Relaxed crystal structures

LiFeAlF6 (C2), relaxed in r2SCAN+U:
{"group": "C2", "cell": {"a": 4.911, "b": 8.368, "c": 4.507, "beta": 90.05}, "sites": [["Li", "2a", 0, 0, 0], ["Fe", "2b", 0, 0.3306, 0.5], ["Al", "2a", 0, 0.6663, 0], ["F", "4c", 0.1483, 0.8211, 0.2269], ["F", "4c", 0.1548, 0.5123, 0.2261], ["F", "4c", 0.1934, 0.1663, 0.2247]]}

BeFe(BF4)F3 (P1), relaxed in r2SCAN+U:
{"group": "P1", "cell": {"a": 4.978, "b": 5.003, "c": 6.881, "alpha": 70.02, "beta": 70.33, "gamma": 61.13}, "sites": [["Be", "1a", 0, 0, 0], ["Fe", "1a", 0.6032, 0.584, 0.2264], ["B", "1a", 0.1831, 0.1471, 0.5114], ["F", "1a", 0.1214, 0.0702, 0.7359], ["F", "1a", 0.2516, 0.8842, 0.4423], ["F", "1a", 0.265, 0.7049, 0.0822], ["F", "1a", 0.4395, 0.2232, 0.4404], ["F", "1a", 0.7036, 0.9558, 0.0496], ["F", "1a", 0.9161, 0.4, 0.4473], ["F", "1a", 0.9564, 0.2822, 0.0647]]}

FeHfF6 (P-1), relaxed in r2SCAN+U:
{"group": "P-1", "cell": {"a": 5.388, "b": 5.46, "c": 5.664, "alpha": 62, "beta": 62.07, "gamma": 60.56}, "sites": [["Fe", "1a", 0, 0, 0], ["Hf", "1h", 0.5, 0.5, 0.5], ["F", "2i", 0.1582, 0.3512, 0.7448], ["F", "2i", 0.2494, 0.8371, 0.2552], ["F", "2i", 0.3532, 0.7472, 0.7415]]}

He2FeSiF6 (I4/mmm), relaxed in r2SCAN+U:
{"group": "I4/mmm", "cell": {"a": 5.36, "c": 7.459}, "sites": [["He", "4d", 0, 0.5, 0.25], ["Fe", "2a", 0, 0, 0], ["Si", "2b", 0, 0, 0.5], ["F", "4e", 0, 0, 0.271], ["F", "8h", 0.2779, 0.2779, 0]]}

He2FeZrF6 (I4/mmm), relaxed in r2SCAN+U:
{"group": "I4/mmm", "cell": {"a": 5.802, "c": 8.101}, "sites": [["He", "4d", 0, 0.5, 0.25], ["Fe", "2a", 0, 0, 0], ["Zr", "2b", 0, 0, 0.5], ["F", "4e", 0, 0, 0.2496], ["F", "8h", 0.2553, 0.2553, 0]]}
